Relaxed structures from a DFT study of Mg on Si's site in SiC (P63mc); 4H polytype, on the quasi-cubic site of Si

They can include metastable forms, forms that only their symmetry keeps from distorting, and reference structures, such as a clean host or a free molecule. Many lattices were held, and may come from another functional. Learned potentials proposed many of the starting structures, and made any amorphous part.

A supercell with the defect (80 C, 1 Mg and 79 Si atoms, charge +1, net moment 3 μB), relaxed in HSE06:
160
Lattice="-6.1558 10.6622 0 7.6948 -2.6655 -10.0772 -12.3116 -5.3311 0" pbc="T T T"
Si -0.008 -5.334 -10.073
Si 1.539 -2.658 -10.073
Si 4.62 -2.66 -10.074
Si -4.622 2.659 -10.072
Si -1.532 2.66 -10.073
Si 0.009 5.329 -10.072
C -6.157 -5.343 -8.203
C -3.079 -5.343 -8.203
C -7.706 -2.659 -8.204
C -4.617 -2.665 -8.158
C -1.527 -2.659 -8.202
C 1.543 -2.662 -8.185
C 4.618 -2.666 -8.186
C -9.236 0.001 -8.19
C -6.167 0.006 -8.202
C -3.067 0.008 -8.201
C 0.003 0.003 -8.187
C 3.079 0.001 -8.188
C -10.773 2.664 -8.19
C -7.697 2.665 -8.192
C -4.618 2.665 -8.183
C -1.536 2.669 -8.185
C 1.537 2.668 -8.19
C -6.157 5.331 -8.183
C -3.078 5.331 -8.186
C 0.001 5.332 -8.185
Si -4.619 -6.224 -7.566
Si -6.186 -3.57 -7.593
Si -3.05 -3.57 -7.591
Si 0.006 -3.552 -7.561
Si -7.7 -0.887 -7.566
Si -4.618 -0.856 -7.59
Si -1.535 -0.885 -7.565
Si 1.54 -0.886 -7.558
Si 4.613 -0.891 -7.561
Si -9.236 1.776 -7.561
Si -6.161 1.779 -7.564
Si -3.075 1.783 -7.561
Si 0 1.779 -7.558
Si 3.071 1.778 -7.564
Si -7.696 4.438 -7.564
Si -4.617 4.443 -7.558
Si -1.538 4.445 -7.558
Si 1.538 4.442 -7.559
Si -3.077 7.107 -7.559
Si 0 7.107 -7.559
C -7.712 -6.242 -5.665
C -6.368 -3.676 -5.737
C -2.876 -3.671 -5.736
C -9.263 -3.556 -5.666
C -10.777 -0.888 -5.662
C -7.702 -0.885 -5.665
C -1.536 -0.885 -5.666
C 1.539 -0.888 -5.663
C -4.619 -0.657 -5.734
C -12.312 1.774 -5.663
C -9.238 1.775 -5.664
C -6.163 1.798 -5.668
C -3.068 1.8 -5.665
C -0.006 1.779 -5.663
C -10.775 4.435 -5.665
C -7.681 4.427 -5.668
C -4.616 4.443 -5.663
C -1.538 4.449 -5.663
C -6.129 7.108 -5.665
C -3.077 7.104 -5.665
Mg -4.621 -2.668 -5.084
Si -6.166 -5.375 -5.026
Si -7.74 -2.652 -5.027
Si -1.494 -2.653 -5.028
Si -9.244 0.003 -5.038
Si -6.188 0.023 -5.025
Si -3.046 0.033 -5.029
Si 0.007 0.006 -5.039
Si 3.075 0 -5.039
Si -10.775 2.656 -5.037
Si -7.707 2.66 -5.031
Si -4.616 2.672 -5.037
Si -1.53 2.68 -5.036
Si 1.524 2.673 -5.036
Si -9.231 5.291 -5.025
Si -6.15 5.332 -5.038
Si -3.076 5.33 -5.038
Si 0 5.333 -5.039
Si -4.6 8.002 -5.037
Si -1.539 7.981 -5.035
C -9.232 -5.331 -3.151
C 0.002 0 -3.151
C -4.618 2.664 -3.151
C -6.157 5.33 -3.152
C -4.614 7.997 -3.151
C -10.777 -2.665 -3.148
C -7.703 -2.665 -3.144
C -12.313 0 -3.15
C -9.236 0 -3.147
C -6.161 0.004 -3.144
C -3.073 0.004 -3.146
C -13.851 2.661 -3.148
C -10.773 2.663 -3.147
C -7.696 2.664 -3.149
C -1.538 2.668 -3.148
C -12.314 5.323 -3.143
C -9.233 5.324 -3.144
C -3.079 5.329 -3.15
C -7.687 7.998 -3.145
C -4.617 -2.667 -2.926
Si -10.772 -4.443 -2.522
Si -7.697 -4.445 -2.516
Si -12.313 -1.774 -2.518
Si -9.243 -1.775 -2.516
Si -6.185 -1.761 -2.497
Si -3.047 -1.76 -2.498
Si -13.851 0.885 -2.519
Si -10.776 0.887 -2.519
Si -7.7 0.893 -2.514
Si -4.615 0.892 -2.517
Si -1.531 0.894 -2.518
Si -12.313 3.544 -2.515
Si -9.232 3.546 -2.514
Si -15.388 3.553 -2.521
Si -6.155 3.554 -2.52
Si -3.078 3.554 -2.521
Si -10.773 6.184 -2.497
Si -7.691 6.218 -2.517
Si -4.616 6.22 -2.523
Si -6.145 8.888 -2.516
C -10.772 -4.445 -0.629
C -12.311 -1.775 -0.621
C -9.235 -1.777 -0.623
C -6.163 -1.772 -0.6
C -13.85 0.887 -0.622
C -10.772 0.888 -0.62
C -7.692 0.892 -0.624
C -4.614 0.888 -0.622
C -1.536 0.887 -0.626
C -15.39 3.555 -0.628
C -12.312 3.552 -0.622
C -9.229 3.554 -0.624
C -6.154 3.555 -0.624
C -3.078 3.553 -0.626
C -13.85 6.219 -0.621
C -10.772 6.209 -0.599
C -7.694 6.221 -0.623
C -4.619 6.222 -0.629
C -9.224 8.89 -0.601
C -6.152 8.885 -0.623
Si -10.775 -2.672 -0.012
Si -12.313 -0.001 -0.002
Si -9.23 0.002 -0.01
Si 0.001 -0.002 -0.003
Si -13.857 2.665 -0.012
Si -10.768 2.667 -0.009
Si -7.692 2.667 -0.001
Si -4.617 2.666 -0.003
Si -1.54 2.661 -0.013
Si -15.392 5.329 -0.005
Si -6.155 5.331 -0.004
Si -3.084 5.332 -0.014
Si -10.772 7.995 0
Si -4.617 7.995 -0.004

A supercell with the defect (80 C, 1 Mg and 79 Si atoms, charge +1, net moment 1 μB), relaxed in HSE06:
160
Lattice="-6.1558 10.6622 0 7.6948 -2.6655 -10.0772 -12.3116 -5.3311 0" pbc="T T T"
Si -0.007 -5.333 -10.073
Si 1.539 -2.659 -10.074
Si 4.621 -2.661 -10.075
Si -4.622 2.659 -10.073
Si -1.532 2.66 -10.073
Si 0.009 5.329 -10.072
C -6.158 -5.348 -8.208
C -3.079 -5.341 -8.201
C -7.711 -2.658 -8.208
C -4.62 -2.667 -8.154
C -1.529 -2.659 -8.2
C 1.543 -2.663 -8.185
C 4.618 -2.668 -8.187
C -9.236 0.001 -8.19
C -6.166 0.005 -8.2
C -3.068 0.006 -8.199
C 0.003 0.003 -8.187
C 3.078 0.001 -8.189
C -10.773 2.664 -8.19
C -7.697 2.665 -8.191
C -4.618 2.665 -8.183
C -1.537 2.668 -8.185
C 1.535 2.668 -8.191
C -6.156 5.332 -8.183
C -3.078 5.331 -8.187
C 0.002 5.332 -8.185
Si -4.618 -6.224 -7.567
Si -6.194 -3.575 -7.607
Si -3.05 -3.568 -7.582
Si 0.005 -3.552 -7.56
Si -7.7 -0.886 -7.567
Si -4.616 -0.857 -7.581
Si -1.536 -0.886 -7.564
Si 1.54 -0.887 -7.559
Si 4.612 -0.893 -7.565
Si -9.235 1.776 -7.561
Si -6.16 1.779 -7.563
Si -3.075 1.782 -7.559
Si -0.001 1.778 -7.559
Si 3.068 1.777 -7.567
Si -7.696 4.439 -7.563
Si -4.617 4.443 -7.558
Si -1.538 4.444 -7.558
Si 1.538 4.442 -7.559
Si -3.077 7.106 -7.559
Si 0.001 7.107 -7.559
C -6.404 -3.697 -5.753
C -7.714 -6.242 -5.668
C -2.887 -3.664 -5.727
C -9.265 -3.558 -5.669
C -10.777 -0.888 -5.662
C -7.702 -0.885 -5.665
C -1.536 -0.887 -5.666
C 1.539 -0.888 -5.663
C -4.619 -0.67 -5.727
C -12.31 1.775 -5.663
C -9.237 1.775 -5.663
C -6.163 1.798 -5.668
C -3.066 1.801 -5.664
C -0.005 1.778 -5.663
C -10.774 4.435 -5.665
C -7.681 4.428 -5.668
C -4.616 4.443 -5.663
C -1.537 4.449 -5.663
C -6.126 7.109 -5.664
C -3.075 7.104 -5.665
Mg -4.644 -2.682 -5.092
Si -6.166 -5.387 -5.022
Si -1.499 -2.658 -5.031
Si -7.75 -2.646 -5.023
Si -9.244 0.004 -5.037
Si -6.183 0.02 -5.024
Si -3.053 0.03 -5.031
Si 0.005 0.004 -5.04
Si 3.072 -0.001 -5.038
Si -10.774 2.656 -5.037
Si -7.706 2.66 -5.03
Si -4.613 2.671 -5.038
Si -1.531 2.679 -5.036
Si 1.521 2.674 -5.035
Si -9.231 5.298 -5.024
Si -6.149 5.333 -5.039
Si -3.075 5.33 -5.039
Si 0 5.334 -5.039
Si -4.6 8.001 -5.038
Si -1.538 7.979 -5.035
C -9.232 -5.331 -3.151
C 0.002 0 -3.151
C -4.618 2.664 -3.151
C -6.157 5.33 -3.152
C -3.079 5.33 -3.15
C -4.613 7.997 -3.151
C -10.776 -2.665 -3.148
C -7.701 -2.664 -3.144
C -12.313 -0.001 -3.15
C -9.236 0 -3.146
C -6.161 0.005 -3.142
C -3.074 0.003 -3.146
C -13.85 2.661 -3.148
C -10.773 2.662 -3.147
C -7.696 2.664 -3.148
C -1.538 2.667 -3.148
C -12.313 5.323 -3.143
C -9.231 5.323 -3.143
C -7.687 7.997 -3.145
C -4.615 -2.666 -2.938
Si -10.772 -4.443 -2.522
Si -7.697 -4.445 -2.516
Si -12.313 -1.774 -2.518
Si -9.242 -1.774 -2.514
Si -6.179 -1.761 -2.501
Si -3.05 -1.763 -2.5
Si -13.85 0.884 -2.52
Si -10.776 0.886 -2.517
Si -7.7 0.893 -2.513
Si -4.614 0.891 -2.517
Si -1.532 0.892 -2.52
Si -12.312 3.543 -2.514
Si -9.232 3.546 -2.513
Si -15.388 3.553 -2.521
Si -6.155 3.554 -2.52
Si -3.078 3.554 -2.522
Si -10.769 6.188 -2.5
Si -7.69 6.219 -2.517
Si -4.616 6.221 -2.524
Si -6.146 8.887 -2.517
C -10.771 -4.445 -0.628
C -12.311 -1.776 -0.622
C -9.235 -1.777 -0.622
C -6.162 -1.773 -0.601
C -13.85 0.887 -0.622
C -10.773 0.887 -0.618
C -7.692 0.892 -0.623
C -4.614 0.888 -0.622
C -1.535 0.886 -0.628
C -15.389 3.555 -0.627
C -12.311 3.552 -0.622
C -9.229 3.553 -0.623
C -6.154 3.555 -0.625
C -3.078 3.553 -0.628
C -13.849 6.22 -0.621
C -10.771 6.21 -0.601
C -7.694 6.221 -0.623
C -4.62 6.222 -0.63
C -9.222 8.89 -0.601
C -6.152 8.885 -0.623
Si -10.775 -2.671 -0.011
Si -12.315 -0.002 0
Si -9.23 0.002 -0.007
Si 0.001 -0.003 -0.004
Si -13.856 2.665 -0.011
Si -10.768 2.666 -0.006
Si -7.692 2.666 -0.001
Si -4.617 2.666 -0.004
Si -1.54 2.659 -0.017
Si -15.392 5.329 -0.005
Si -6.156 5.331 -0.005
Si -3.086 5.332 -0.018
Si -10.771 7.996 -0.001
Si -4.617 7.996 -0.004
